Relaxed structures from a DFT study of interstitial H in amorphous In-Zn oxide (In:Zn = 1:5)

They can include metastable forms and reference structures, such as a clean host or a free molecule. Learned potentials proposed many of the starting structures, and made any amorphous part.

A periodic cell (HIn12O78Zn60, charge +1), relaxed in r2SCAN:
151
Lattice="12.2896 0 0 0 12.2896 0 0 0 12.2896" pbc="T T T"
Zn 5.597 0.239 0.141
Zn 6.949 3.247 0.286
O 0.932 8.029 0.332
O 3.744 0.621 0.351
O 7.157 1.294 0.492
O 0.431 1.753 0.495
Zn 11.342 8.783 0.552
O 10.241 0.416 0.718
O 10.577 6.97 0.656
O 9.161 9.549 0.65
Zn 2.52 5.083 0.914
O 6.632 7.134 0.909
Zn 4.705 7.686 1.184
O 6.509 11.033 1.165
O 3.172 3.306 1.361
Zn 7.839 8.554 1.481
Zn 2.355 11.916 1.492
O 0.77 5.529 1.649
O 11.729 10.418 1.647
Zn 9.876 11.011 1.699
Zn 11.361 1.502 1.928
O 8.943 5.252 1.947
Zn 1.608 2.308 2.002
O 6.557 4.004 2.046
O 3.416 6.496 2.008
Zn 1.52 7.335 2.01
Zn 7.654 0.235 2.081
Zn 7.096 5.877 2.342
Zn 4.815 3.348 2.476
Zn 10.338 6.637 2.512
O 0.859 0.545 2.589
O 4.831 8.93 2.68
Zn 6.176 10.32 2.924
O 10.681 2.858 3.029
In 8.714 3.528 3.123
O 2.878 11.1 3.151
O 7.489 8.841 3.335
O 8.978 11.507 3.296
O 7.914 1.651 3.403
Zn 0.35 4.918 3.425
Zn 12.069 9.765 3.432
O 1.331 8.569 3.459
Zn 3.144 9.252 3.471
O 4.594 1.77 3.587
O 10.553 8.497 3.66
O 1.201 3.112 3.766
Zn 3.484 6.004 3.93
Zn 9.093 9.716 4.049
Zn 4.143 12.225 4.023
O 10.978 5.749 4.087
Zn 5.618 7.958 4.142
O 4.381 4.354 4.219
Zn 1.347 11.981 4.211
O 6.785 6.36 4.349
O 5.952 11.633 4.326
Zn 9.237 0.644 4.644
Zn 6.382 1.378 4.569
Zn 11.783 2.655 4.649
O 1.672 5.723 4.698
In 3.03 2.721 4.794
O 3.668 7.761 4.952
Zn 1.706 7.638 5.136
Zn 11.021 7.442 5.215
O 0.107 10.813 5.187
O 2.732 0.64 5.271
O 8.3 3.922 5.296
In 6.164 4.584 5.387
O 10.796 1.305 5.54
Zn 9.895 4.996 5.627
In 7.723 7.731 5.903
O 5.985 8.979 5.87
O 8.615 9.689 5.927
O 7.849 0.542 6.048
O 5.953 2.582 6.088
O 11.582 4.052 6.164
In 6.721 11.012 6.232
Zn 11.856 0.048 6.42
O 9.54 6.795 6.389
O 0.249 7.601 6.397
O 2.312 3.486 6.599
In 0.966 5.233 6.609
Zn 0.596 9.538 6.595
Zn 4.242 8.669 6.665
O 2.595 9.813 6.762
O 5.204 5.615 6.913
Zn 2.817 11.792 6.854
In 7.849 2.329 7.211
O 4.824 11.868 7.186
Zn 5.041 1.469 7.446
Zn 3.731 4.627 7.549
O 1.156 0.575 7.551
Zn 10.961 3.136 7.726
Zn 9.26 10.083 7.67
O 10.656 11.46 7.845
O 7.406 7.326 8.011
O 2.239 5.758 8.132
H 11.347 10.829 8.215
O 7.426 10.635 8.25
In 2.052 2.346 8.396
O 9.54 2.15 8.485
O 4.133 2.881 8.498
O 10.093 4.873 8.536
Zn 6.301 5.769 8.477
O 0.349 9.987 8.518
O 7.196 4.034 8.603
O 4.766 9.062 8.599
O 6.601 1.389 8.727
In 9.343 6.799 8.667
Zn 2.361 9.514 8.689
Zn 6.713 8.923 8.868
O 0.247 3.356 8.969
Zn 4.717 11.043 8.973
O 9.834 8.799 9.08
Zn 0.819 11.831 9.182
Zn 10.183 0.515 9.268
O 2.786 11.409 9.305
Zn 5.854 2.939 9.596
Zn 7.166 12.091 9.584
Zn 11.641 5.074 9.657
Zn 11.817 8.704 9.742
Zn 8.751 4.006 9.803
Zn 1.815 6.432 9.879
O 12.174 6.85 10.106
O 2.428 8.266 10.074
O 5.527 6.402 10.221
Zn 4.356 7.975 10.206
O 11.882 0.57 10.299
O 2.259 1.925 10.507
O 8.873 12.012 10.514
O 8.687 6.003 10.634
O 5.587 11.522 10.651
O 7.237 8.924 10.796
In 9.15 9.9 10.884
Zn 2.893 0.002 10.996
In 0.226 2.611 10.983
Zn 4.429 5.054 10.974
O 11.265 9.967 11.171
O 2.607 5.264 11.266
Zn 7.175 6.954 11.298
O 5.293 3.379 11.393
O 11.48 4.43 11.501
O 8.691 3.261 11.605
Zn 8.907 1.28 11.85
Zn 2.249 9.178 11.84
Zn 3.555 2.486 11.911
Zn 5.905 9.963 11.87
O 4.292 8.86 11.982
O 1.742 11.078 12.102
Zn 12.261 6.216 12.191
In 12.024 11.75 12.177
Zn 9.654 5.152 12.262

A periodic cell (HIn12O78Zn60, charge +1), relaxed in HSE06:
151
Lattice="12.2896 0 0 0 12.2896 0 0 0 12.2896" pbc="T T T"
Zn 5.597 0.224 0.136
O 3.747 0.624 0.344
Zn 6.942 3.233 0.285
O 0.939 8.034 0.333
O 7.157 1.284 0.491
O 0.433 1.77 0.491
Zn 11.35 8.781 0.549
O 9.157 9.55 0.639
O 10.253 0.408 0.704
O 10.586 6.965 0.665
Zn 2.537 5.09 0.913
O 6.64 7.138 0.915
Zn 4.716 7.697 1.196
O 6.502 11.024 1.167
O 3.18 3.313 1.367
Zn 7.831 8.573 1.484
Zn 2.352 11.917 1.486
O 0.787 5.53 1.646
O 11.735 10.418 1.644
Zn 9.886 11.005 1.689
Zn 11.366 1.503 1.913
Zn 1.602 2.327 1.998
O 6.556 4.002 2.043
O 8.941 5.249 1.959
O 3.432 6.495 2.017
Zn 1.542 7.334 2
Zn 7.649 0.236 2.085
Zn 7.095 5.872 2.347
Zn 4.815 3.354 2.498
Zn 10.335 6.637 2.522
O 0.874 0.555 2.573
O 4.828 8.931 2.694
Zn 6.167 10.323 2.929
O 10.666 2.853 3.015
In 8.711 3.524 3.117
O 2.895 11.108 3.145
O 7.483 8.847 3.336
O 8.978 11.505 3.279
O 7.91 1.656 3.402
Zn 0.366 4.927 3.42
Zn 12.075 9.749 3.429
O 1.342 8.563 3.452
Zn 3.146 9.263 3.486
O 4.592 1.784 3.62
O 10.547 8.504 3.662
O 1.197 3.113 3.771
Zn 3.497 6.002 3.939
Zn 4.142 12.238 4.035
O 10.998 5.756 4.088
Zn 9.08 9.719 4.05
O 4.387 4.35 4.246
Zn 5.62 7.972 4.158
Zn 1.359 11.989 4.193
O 5.95 11.635 4.336
O 6.777 6.372 4.367
Zn 9.227 0.641 4.638
Zn 6.392 1.38 4.582
Zn 11.76 2.664 4.641
O 1.684 5.713 4.705
In 3.015 2.723 4.791
O 3.673 7.761 4.962
Zn 1.71 7.625 5.123
O 8.295 3.958 5.24
Zn 11.015 7.446 5.218
O 0.128 10.815 5.177
O 2.725 0.649 5.274
In 6.177 4.583 5.391
O 10.81 1.277 5.504
Zn 9.891 5.01 5.606
In 7.72 7.732 5.91
O 5.993 8.985 5.883
O 8.61 9.677 5.928
O 7.847 0.533 6.056
O 5.996 2.589 6.107
O 11.572 4.06 6.169
In 6.717 11.012 6.232
Zn 11.856 0.037 6.412
O 9.531 6.799 6.391
O 0.255 7.614 6.378
O 2.301 3.469 6.593
In 0.966 5.212 6.591
Zn 0.606 9.54 6.591
Zn 4.244 8.685 6.668
O 2.598 9.818 6.769
O 5.213 5.581 6.921
Zn 2.813 11.796 6.853
O 4.821 11.87 7.182
In 7.838 2.29 7.251
Zn 5.045 1.47 7.436
Zn 3.719 4.616 7.534
O 1.156 0.587 7.555
Zn 10.956 3.163 7.746
Zn 9.255 10.084 7.669
O 10.663 11.448 7.84
O 7.409 7.32 8.007
O 2.212 5.728 8.119
O 7.421 10.634 8.238
H 11.35 10.819 8.205
In 2.037 2.352 8.398
O 9.546 2.129 8.457
O 4.111 2.864 8.485
Zn 6.308 5.761 8.478
O 0.344 9.986 8.516
O 7.19 4.016 8.619
O 10.084 4.886 8.556
O 4.771 9.067 8.605
O 6.588 1.373 8.739
In 9.334 6.801 8.665
Zn 2.353 9.53 8.696
Zn 6.716 8.923 8.861
O 0.242 3.351 8.984
Zn 4.705 11.045 8.969
O 9.823 8.79 9.082
Zn 0.812 11.831 9.169
Zn 10.191 0.504 9.262
O 2.781 11.417 9.31
Zn 5.828 2.926 9.586
Zn 7.166 12.073 9.587
Zn 11.627 5.074 9.681
Zn 11.807 8.698 9.737
Zn 8.729 4.037 9.825
Zn 1.821 6.432 9.866
O 12.183 6.845 10.107
O 2.432 8.266 10.063
O 5.531 6.407 10.217
Zn 4.356 7.98 10.206
O 11.884 0.566 10.306
O 2.25 1.939 10.503
O 8.879 12 10.505
O 8.687 6.013 10.637
O 5.587 11.516 10.646
O 7.246 8.933 10.79
In 9.153 9.897 10.886
Zn 2.868 0.021 11
In 0.224 2.606 10.984
Zn 4.447 5.059 10.984
O 11.256 9.962 11.169
O 2.629 5.288 11.269
Zn 7.172 6.968 11.297
O 5.287 3.375 11.387
O 11.484 4.418 11.512
O 8.688 3.258 11.611
Zn 2.25 9.177 11.829
Zn 8.904 1.273 11.853
Zn 3.551 2.487 11.92
Zn 5.899 9.963 11.858
O 4.293 8.854 11.985
O 1.729 11.082 12.095
Zn 12.266 6.217 12.199
In 12.018 11.736 12.169
Zn 9.662 5.154 12.275

A periodic cell (In12O78Zn60), relaxed in r2SCAN:
150
Lattice="12.2896 0 0 0 12.2896 0 0 0 12.2896" pbc="T T T"
Zn 5.545 0.243 0.129
O 3.687 0.605 0.289
Zn 6.907 3.262 0.293
O 0.929 8.058 0.37
O 7.099 1.313 0.503
O 0.416 1.749 0.53
Zn 11.336 8.804 0.566
O 10.567 6.989 0.675
O 9.138 9.566 0.661
O 10.21 0.441 0.773
Zn 2.52 5.086 0.946
O 6.628 7.15 0.941
Zn 4.7 7.706 1.216
O 6.477 11.055 1.203
O 3.164 3.302 1.374
Zn 7.851 8.553 1.522
Zn 2.358 11.929 1.5
O 0.769 5.547 1.67
O 11.706 10.439 1.667
Zn 9.849 11.023 1.717
Zn 11.361 1.498 1.977
Zn 1.606 2.304 2.026
O 8.918 5.272 1.966
O 3.418 6.504 2.038
Zn 1.526 7.352 2.037
Zn 7.606 0.248 2.086
O 6.526 4.017 2.059
Zn 7.067 5.885 2.374
Zn 4.796 3.334 2.508
Zn 10.323 6.65 2.527
O 0.862 0.553 2.644
O 4.835 8.94 2.721
O 10.672 2.902 3.021
Zn 6.189 10.322 2.963
In 8.698 3.541 3.134
O 2.88 11.126 3.176
O 8.937 11.515 3.31
O 7.877 1.672 3.399
Zn 0.349 4.938 3.447
O 7.507 8.841 3.38
Zn 12.073 9.78 3.445
O 1.336 8.581 3.49
Zn 3.144 9.278 3.502
O 4.551 1.754 3.615
O 10.552 8.508 3.672
O 1.2 3.129 3.784
Zn 3.472 6.012 3.963
O 10.966 5.757 4.095
Zn 9.109 9.741 4.088
Zn 4.138 12.201 4.137
O 4.354 4.351 4.241
Zn 5.602 7.96 4.188
Zn 1.355 11.99 4.275
O 6.766 6.367 4.378
O 5.963 11.637 4.359
Zn 9.2 0.669 4.632
Zn 6.358 1.386 4.587
Zn 11.775 2.683 4.65
O 1.663 5.745 4.724
In 3.011 2.709 4.839
O 3.677 7.772 4.984
Zn 11.025 7.449 5.222
Zn 1.721 7.667 5.185
O 0.085 10.8 5.201
O 8.272 3.934 5.318
O 2.736 0.625 5.372
In 6.128 4.604 5.417
O 10.77 1.325 5.477
Zn 9.874 5.01 5.634
In 7.744 7.782 5.917
O 6.003 9.006 5.892
O 8.67 9.727 5.979
O 7.833 0.592 6.052
O 5.907 2.595 6.101
O 11.557 4.065 6.173
In 6.763 11.034 6.278
Zn 11.712 0.012 6.413
O 9.533 6.807 6.39
O 0.24 7.581 6.412
O 2.258 3.471 6.63
In 0.943 5.249 6.633
Zn 0.564 9.544 6.64
Zn 4.246 8.738 6.697
O 2.586 9.812 6.773
O 5.142 5.593 6.95
Zn 2.761 11.804 7.016
In 7.806 2.377 7.211
O 4.87 11.841 7.184
Zn 5.013 1.44 7.457
O 1.042 0.56 7.585
Zn 3.683 4.582 7.598
Zn 10.937 3.174 7.748
Zn 9.434 10.208 7.694
O 10.659 11.642 7.92
O 7.387 7.332 8.012
O 2.211 5.744 8.169
O 7.514 10.658 8.279
In 1.976 2.278 8.413
O 9.464 2.274 8.526
O 4.077 2.824 8.512
Zn 6.255 5.803 8.493
O 7.147 4.066 8.622
O 10.096 4.921 8.556
O 4.819 9.075 8.621
O 0.412 9.841 8.554
O 6.586 1.409 8.735
In 9.316 6.819 8.682
Zn 2.356 9.592 8.76
Zn 6.765 8.963 8.87
O 0.205 3.366 8.991
Zn 4.737 11.054 9.006
Zn 0.197 11.705 8.97
O 9.817 8.801 9.105
O 2.841 11.486 9.204
Zn 10.035 0.594 9.265
Zn 5.806 2.949 9.594
Zn 7.161 12.111 9.587
Zn 11.64 5.089 9.689
Zn 8.727 4.01 9.802
Zn 11.772 8.685 9.761
Zn 1.828 6.469 9.902
O 2.475 8.282 10.107
O 12.187 6.848 10.174
Zn 4.392 8.015 10.23
O 5.526 6.416 10.258
O 11.763 0.624 10.355
O 2.193 1.963 10.532
O 8.83 12.046 10.581
O 8.673 6.006 10.654
O 5.63 11.51 10.674
O 7.239 8.925 10.816
Zn 2.716 0.026 10.912
In 9.135 9.93 10.887
In 0.163 2.608 11.011
Zn 4.416 5.081 11.009
O 11.245 9.986 11.185
O 2.599 5.296 11.304
Zn 7.175 6.966 11.327
O 5.257 3.389 11.396
O 11.449 4.435 11.535
O 8.658 3.28 11.627
Zn 8.879 1.304 11.9
Zn 3.521 2.479 11.913
Zn 2.248 9.194 11.857
Zn 5.925 9.972 11.903
O 4.301 8.883 12.022
O 1.707 11.088 12.111
Zn 12.254 6.23 12.219
In 11.992 11.776 12.186
Zn 9.634 5.155 12.276

A periodic cell (In12O78Zn60), relaxed in r2SCAN:
150
Lattice="12.2896 0 0 0 12.2896 0 0 0 12.2896" pbc="T T T"
Zn 9.569 5.148 0.046
Zn 5.779 0.098 0.118
O 3.883 0.459 0.199
Zn 6.857 3.299 0.32
O 0.83 8.036 0.373
O 0.428 1.549 0.616
O 10.52 6.98 0.648
Zn 11.27 8.82 0.57
O 7.131 1.315 0.678
O 9.208 9.581 0.707
O 10.004 0.551 0.908
Zn 2.453 5.047 0.886
O 6.56 7.238 0.952
O 6.518 10.739 0.958
Zn 4.632 7.699 1.236
Zn 2.781 11.634 1.299
O 3.021 3.213 1.357
Zn 7.618 8.819 1.373
O 0.704 5.513 1.662
O 11.722 10.52 1.685
Zn 9.842 11.044 1.78
O 6.221 4.206 1.855
Zn 11.207 1.598 1.979
O 8.868 5.263 1.998
O 3.332 6.491 1.997
Zn 1.441 7.304 2.047
Zn 8.135 0.775 2.193
Zn 1.536 2.203 2.174
Zn 7.03 5.872 2.302
Zn 4.647 3.438 2.475
Zn 10.225 6.758 2.503
O 4.78 9.065 2.675
Zn 6.157 10.53 2.818
O 11.026 3.163 3.042
O 2.819 11.243 3.121
O 0.357 0.856 3.173
O 7.434 9.035 3.299
Zn 0.173 4.817 3.402
O 1.321 8.645 3.432
O 9.002 11.688 3.405
Zn 3.116 9.316 3.503
Zn 12.032 9.787 3.458
O 4.62 1.823 3.625
O 8.167 2.11 3.607
In 9.244 4.007 3.653
O 10.51 8.524 3.657
O 1.426 3.187 3.888
Zn 3.385 6.026 3.918
Zn 9.053 9.77 4.047
O 10.729 5.689 4.07
Zn 5.705 8.092 4.082
Zn 4.154 12.279 4.101
O 4.379 4.441 4.268
O 5.993 11.75 4.287
Zn 1.34 12.002 4.285
O 6.842 6.449 4.364
Zn 6.461 1.559 4.475
Zn 12.075 2.341 4.562
O 1.533 5.793 4.622
Zn 9.226 0.791 4.807
O 3.65 7.784 4.916
In 3.172 2.76 4.957
Zn 1.675 7.698 5.132
Zn 10.915 7.34 5.192
O 0.073 10.797 5.226
O 2.761 0.61 5.413
In 6.143 4.736 5.428
O 10.786 1.476 5.68
O 8.329 4.098 5.683
O 6.002 8.977 5.882
In 7.735 7.747 6.016
O 8.661 9.742 5.953
O 7.725 0.69 6.079
O 5.849 2.71 6.082
In 6.808 10.979 6.155
O 11.614 4.043 6.314
O 0.169 7.625 6.319
Zn 11.613 12.195 6.37
Zn 9.915 4.986 6.541
O 9.559 6.92 6.539
In 0.948 5.262 6.563
O 2.433 3.555 6.724
Zn 4.235 8.584 6.667
Zn 0.516 9.509 6.661
O 2.572 9.767 6.724
O 5.215 5.814 6.932
Zn 2.875 11.72 6.927
O 4.922 11.729 7.099
Zn 5.379 1.238 7.158
In 7.915 2.522 7.239
Zn 11.417 2.529 7.582
Zn 3.699 4.903 7.6
O 0.684 1.03 7.664
Zn 9.385 10.212 7.707
O 10.577 11.678 7.921
O 2.158 6.014 8.034
O 7.398 7.348 8.108
O 7.453 10.643 8.217
O 9.625 2.33 8.481
In 2.103 2.475 8.547
Zn 6.283 5.796 8.549
O 7.164 4.061 8.641
O 9.982 5.046 8.556
O 4.734 8.992 8.612
O 0.385 9.97 8.552
O 6.575 1.432 8.675
Zn 2.321 9.595 8.701
In 9.304 6.947 8.93
Zn 6.694 8.97 8.883
Zn 4.706 10.97 8.92
Zn 0.183 11.859 8.922
O 3.981 3.522 8.972
O 2.803 11.575 9
O 0.278 3.415 9.113
O 9.806 8.928 9.179
Zn 10 0.634 9.302
Zn 7.123 12.09 9.499
Zn 5.802 2.937 9.572
Zn 11.57 5 9.646
Zn 8.759 4.023 9.808
Zn 1.651 6.454 9.843
Zn 11.786 8.772 9.783
O 2.334 8.278 10.035
O 12.001 6.854 10.111
Zn 4.227 7.826 10.174
O 5.383 6.281 10.258
O 11.709 0.637 10.436
O 2.226 1.881 10.604
Zn 4.146 4.758 10.646
O 5.581 11.477 10.563
O 8.75 12.083 10.575
O 8.579 5.997 10.751
O 7.237 8.881 10.793
Zn 2.795 12.267 10.81
In 9.102 9.985 10.951
In 0.192 2.58 11.108
O 11.247 10.049 11.224
O 2.436 5.312 11.25
O 5.254 3.258 11.404
Zn 6.995 6.893 11.353
O 11.385 4.381 11.542
O 8.584 3.267 11.598
Zn 5.742 9.839 11.7
Zn 8.814 1.348 11.834
Zn 2.162 9.093 11.819
Zn 3.611 2.359 11.994
O 4.166 8.766 11.958
O 1.784 11.045 12.032
Zn 12.186 6.192 12.205
In 12.054 11.783 12.239

A periodic cell (HIn12O78Zn60, charge +1), relaxed in r2SCAN:
151
Lattice="12.2896 0 0 0 12.2896 0 0 0 12.2896" pbc="T T T"
Zn 5.762 0.15 0.09
O 3.878 0.557 0.155
Zn 6.83 3.272 0.23
O 0.805 8.114 0.254
O 0.407 1.441 0.595
O 10.479 6.892 0.638
Zn 11.2 8.763 0.642
O 7.119 1.369 0.675
O 9.234 9.589 0.679
O 9.938 0.582 0.91
O 6.605 7.328 0.914
Zn 2.43 5.021 0.989
O 6.547 10.8 0.96
Zn 4.665 7.721 1.238
O 2.977 3.17 1.307
O 5.783 4.571 1.268
Zn 2.855 11.748 1.315
Zn 7.633 8.9 1.4
O 0.675 5.55 1.647
O 11.694 10.484 1.691
Zn 9.838 11.072 1.762
Zn 1.418 7.36 1.936
Zn 11.192 1.584 1.962
O 8.715 5.173 1.974
O 3.303 6.567 1.995
Zn 1.514 2.141 2.121
Zn 8.155 0.8 2.176
Zn 6.929 5.887 2.231
Zn 4.653 3.447 2.372
Zn 10.123 6.725 2.48
O 4.763 9.1 2.652
Zn 6.132 10.555 2.812
O 11.006 3.16 3.022
O 2.813 11.258 3.105
O 0.305 0.831 3.193
O 7.405 9.051 3.315
Zn 0.152 4.826 3.401
O 1.285 8.65 3.366
O 9.039 11.718 3.398
O 4.647 1.863 3.509
Zn 3.081 9.334 3.456
Zn 11.998 9.8 3.488
O 8.152 2.121 3.594
O 10.466 8.525 3.631
In 9.228 3.992 3.654
O 1.408 3.199 3.771
Zn 3.391 6.044 3.905
O 10.667 5.699 4.021
Zn 9.034 9.817 4.029
Zn 4.143 0.039 4.078
Zn 5.644 8.114 4.079
O 4.412 4.453 4.169
O 6.759 6.443 4.343
O 5.97 11.789 4.264
Zn 1.335 11.985 4.283
Zn 6.458 1.538 4.478
Zn 12.092 2.352 4.527
O 1.541 5.769 4.603
Zn 9.283 0.801 4.811
In 3.152 2.779 4.849
O 3.611 7.814 4.895
Zn 1.625 7.685 5.038
Zn 10.905 7.346 5.15
O 0.08 10.738 5.25
O 2.764 0.652 5.335
In 6.11 4.721 5.461
O 10.857 1.502 5.747
O 8.299 4.104 5.669
O 5.934 9.021 5.877
O 8.567 9.791 5.9
O 5.858 2.659 6.025
In 7.686 7.811 5.962
O 7.814 0.639 6.056
O 11.567 4.144 6.197
In 6.676 11.071 6.169
O 0.173 7.532 6.296
Zn 9.856 5.05 6.445
Zn 11.744 12.217 6.395
O 9.519 6.979 6.499
O 2.252 3.469 6.598
In 0.966 5.272 6.569
Zn 4.174 8.647 6.646
Zn 0.49 9.424 6.713
O 2.504 9.754 6.774
O 5.098 5.644 7.016
Zn 2.725 11.75 6.954
O 4.809 11.812 7.116
In 7.775 2.461 7.201
Zn 5.009 1.419 7.35
Zn 11.091 2.733 7.445
Zn 9.272 10.439 7.546
O 1.029 0.467 7.589
Zn 3.671 4.55 7.632
O 10.645 11.664 7.92
O 7.362 7.355 8.066
O 2.177 5.677 8.192
O 7.402 10.674 8.19
In 1.953 2.233 8.37
O 4.03 2.739 8.435
O 9.49 2.328 8.489
O 10.036 5.045 8.484
O 6.561 1.419 8.639
O 7.107 4.084 8.619
Zn 6.21 5.819 8.588
O 4.704 8.974 8.623
Zn 2.328 9.491 8.726
O 0.252 9.645 8.665
In 9.294 6.941 8.798
Zn 6.666 8.991 8.841
O 0.106 3.136 8.949
H 10.825 9.191 8.872
Zn 4.688 10.999 8.916
O 9.853 8.994 8.985
Zn 0.189 11.572 8.986
O 2.777 11.373 9.169
Zn 10.051 0.657 9.262
Zn 5.735 2.947 9.509
Zn 7.125 12.129 9.488
Zn 11.606 4.858 9.597
Zn 8.738 4.012 9.713
Zn 1.938 6.172 10.017
O 2.3 8.183 10.108
Zn 4.262 7.814 10.191
O 12.263 6.549 10.274
Zn 0.168 8.486 10.347
O 11.731 0.462 10.41
O 5.551 6.376 10.379
O 2.152 1.881 10.512
O 8.786 12.104 10.537
O 5.609 11.489 10.559
O 8.686 6.046 10.666
O 7.364 8.964 10.715
Zn 2.813 12.277 10.833
In 9.198 10.039 10.918
In 0.139 2.415 11.043
O 11.307 9.92 11.204
O 5.232 3.192 11.297
Zn 7.199 7.034 11.346
O 2.893 5.279 11.424
O 11.369 4.195 11.492
O 8.564 3.306 11.552
Zn 4.797 5.084 11.663
Zn 5.841 9.876 11.677
Zn 8.802 1.369 11.804
Zn 3.499 2.475 11.843
O 4.259 8.791 11.94
Zn 2.327 9.135 11.921
O 1.841 11.033 12.1
Zn 12.11 6.013 12.222
Zn 9.514 5.057 12.286
In 12.114 11.677 12.259

A periodic cell (HIn12O78Zn60, charge +1), relaxed in HSE06:
151
Lattice="12.2896 0 0 0 12.2896 0 0 0 12.2896" pbc="T T T"
Zn 5.762 0.144 0.098
O 3.878 0.554 0.162
Zn 6.815 3.26 0.217
O 0.8 8.121 0.247
O 0.402 1.426 0.577
O 10.48 6.886 0.65
Zn 11.191 8.765 0.632
O 7.112 1.369 0.677
O 9.229 9.605 0.672
O 9.905 0.608 0.932
O 6.611 7.333 0.915
Zn 2.44 5.031 0.98
O 6.517 10.787 0.967
Zn 4.671 7.738 1.244
O 2.979 3.178 1.303
O 5.783 4.558 1.266
Zn 2.864 11.722 1.308
Zn 7.622 8.922 1.398
O 0.683 5.548 1.64
O 11.695 10.497 1.679
Zn 9.845 11.086 1.753
Zn 11.207 1.583 1.947
Zn 1.426 7.357 1.918
O 8.718 5.167 2
O 3.311 6.571 1.997
Zn 1.513 2.156 2.106
Zn 8.185 0.837 2.179
Zn 6.936 5.873 2.198
Zn 4.644 3.458 2.384
Zn 10.115 6.723 2.491
O 4.77 9.089 2.671
Zn 6.131 10.549 2.829
O 10.997 3.15 3.023
O 2.84 11.255 3.105
O 0.332 0.832 3.169
O 1.296 8.646 3.35
O 7.41 9.055 3.313
Zn 0.156 4.827 3.395
O 9.056 11.715 3.4
O 4.639 1.879 3.533
Zn 3.091 9.331 3.479
Zn 12.002 9.783 3.477
O 8.155 2.133 3.607
O 10.465 8.527 3.633
In 9.241 3.993 3.67
O 1.407 3.2 3.768
Zn 3.397 6.047 3.906
O 10.674 5.691 4.022
Zn 9.029 9.82 4.039
Zn 4.145 0.056 4.09
Zn 5.662 8.118 4.095
O 4.416 4.455 4.188
O 5.97 11.794 4.275
Zn 1.352 11.983 4.265
O 6.766 6.452 4.392
Zn 6.463 1.542 4.489
Zn 12.093 2.327 4.498
O 1.55 5.759 4.609
Zn 9.277 0.8 4.816
In 3.136 2.785 4.843
O 3.607 7.817 4.904
Zn 1.62 7.672 5.016
Zn 10.894 7.34 5.154
O 0.098 10.742 5.238
O 2.759 0.661 5.338
In 6.111 4.724 5.474
O 10.874 1.491 5.738
O 8.303 4.104 5.668
O 5.942 9.03 5.89
O 8.56 9.782 5.907
O 5.883 2.67 6.032
In 7.685 7.812 5.978
O 7.814 0.638 6.066
O 11.558 4.168 6.224
In 6.676 11.076 6.171
O 0.177 7.54 6.276
Zn 11.754 12.209 6.394
Zn 9.841 5.058 6.467
O 9.512 6.987 6.51
O 2.246 3.455 6.591
In 0.966 5.26 6.556
Zn 4.176 8.666 6.646
Zn 0.497 9.42 6.71
O 2.504 9.758 6.783
O 5.101 5.617 7.03
Zn 2.726 11.75 6.954
O 4.812 11.817 7.112
In 7.776 2.461 7.205
Zn 5.024 1.423 7.34
Zn 11.098 2.728 7.434
O 1.036 0.468 7.599
Zn 3.657 4.54 7.625
Zn 9.267 10.428 7.551
O 10.645 11.656 7.91
O 7.37 7.357 8.072
O 2.152 5.648 8.184
O 7.398 10.679 8.182
In 1.946 2.233 8.369
O 4.013 2.721 8.423
O 9.491 2.323 8.47
O 10.023 5.058 8.504
O 6.567 1.42 8.634
O 7.103 4.077 8.623
Zn 6.221 5.818 8.587
O 4.712 8.981 8.631
Zn 2.317 9.506 8.733
O 0.245 9.641 8.665
In 9.289 6.944 8.81
Zn 6.672 8.996 8.838
H 10.818 9.19 8.882
Zn 4.682 11 8.911
O 0.106 3.118 8.952
O 9.853 8.986 8.998
Zn 0.18 11.57 8.98
Zn 10.05 0.65 9.248
O 2.78 11.374 9.179
Zn 5.719 2.937 9.492
Zn 7.123 12.127 9.484
Zn 11.596 4.842 9.605
Zn 8.726 4.016 9.714
Zn 1.925 6.171 10.003
O 2.3 8.178 10.096
Zn 4.262 7.822 10.19
O 12.258 6.536 10.277
Zn 0.162 8.473 10.342
O 11.727 0.452 10.418
O 5.552 6.382 10.374
O 2.147 1.885 10.509
O 8.788 12.105 10.53
O 5.608 11.497 10.553
O 8.684 6.064 10.672
O 7.37 8.983 10.714
Zn 2.811 12.286 10.837
In 9.197 10.051 10.924
In 0.139 2.399 11.034
O 11.297 9.921 11.2
O 5.224 3.192 11.282
Zn 7.191 7.053 11.339
O 2.892 5.295 11.417
O 11.38 4.17 11.491
O 8.558 3.313 11.551
Zn 4.789 5.077 11.631
Zn 5.833 9.886 11.665
Zn 8.787 1.37 11.806
Zn 3.499 2.468 11.847
O 4.257 8.792 11.939
Zn 2.325 9.125 11.905
O 1.846 11.026 12.097
Zn 12.101 6.004 12.224
In 12.133 11.66 12.247
Zn 9.508 5.059 12.286
